Relaxed crystal structures

Ca2AuN (Cmcm), relaxed in PBE:
{"group": "Cmcm", "cell": {"a": 3.555, "b": 18.269, "c": 4.953}, "sites": [["Ca", "4c", 0, 0.1048, 0.25], ["Ca", "4c", 0, 0.2837, 0.25], ["Au", "4c", 0, 0.4594, 0.25], ["N", "4c", 0, 0.6936, 0.25]]}

Ca3SbN (Pm-3m), relaxed in PBE:
{"group": "Pm-3m", "cell": {"a": 4.867}, "sites": [["Ca", "3c", 0, 0.5, 0.5], ["Sb", "1a", 0, 0, 0], ["N", "1b", 0.5, 0.5, 0.5]]}

Ca2ZnN2 (I4/mmm), relaxed in PBE:
{"group": "I4/mmm", "cell": {"a": 3.595, "c": 12.585}, "sites": [["Ca", "4e", 0, 0, 0.3366], ["Zn", "2a", 0, 0, 0], ["N", "4e", 0, 0, 0.1461]]}

Ca3VN3 (Cmcm), relaxed in PBE:
{"group": "Cmcm", "cell": {"a": 8.516, "b": 10.393, "c": 5.084}, "sites": [["Ca", "4c", 0, 0.6085, 0.25], ["Ca", "8g", 0.2872, 0.385, 0.25], ["V", "4c", 0, 0.1976, 0.25], ["N", "4c", 0, 0.3727, 0.25], ["N", "8g", 0.1925, 0.1238, 0.25]]}

Ca3BN3 (P4/mmm), relaxed in PBE:
{"group": "P4/mmm", "cell": {"a": 3.567, "c": 8.157}, "sites": [["Ca", "1c", 0.5, 0.5, 0], ["Ca", "2g", 0, 0, 0.2767], ["B", "1d", 0.5, 0.5, 0.5], ["N", "1a", 0, 0, 0], ["N", "2h", 0.5, 0.5, 0.334]]}

Ca4CuBN4 (P4/mmm), relaxed in PBE:
{"group": "P4/mmm", "cell": {"a": 3.558, "c": 11.842}, "sites": [["Ca", "2h", 0.5, 0.5, 0.1542], ["Ca", "2g", 0, 0, 0.3464], ["B", "1a", 0, 0, 0], ["Cu", "1d", 0.5, 0.5, 0.5], ["N", "2g", 0, 0, 0.1144], ["N", "2h", 0.5, 0.5, 0.3412]]}

CaTiN2 (P4/nmm), relaxed in PBE:
{"group": "P4/nmm", "origin": 2, "cell": {"a": 3.797, "c": 7.565}, "sites": [["Ca", "2c", 0.25, 0.25, 0.6494], ["Ti", "2c", 0.25, 0.25, 0.0922], ["N", "2c", 0.25, 0.25, 0.3363], ["N", "2a", 0.75, 0.25, 0]]}

CaHfN2 (R-3m), relaxed in PBE:
{"group": "R-3m", "cell": {"a": 3.294, "c": 16.819}, "sites": [["Ca", "3a", 0, 0, 0], ["Hf", "3b", 0, 0, 0.5], ["N", "6c", 0, 0, 0.2378]]}
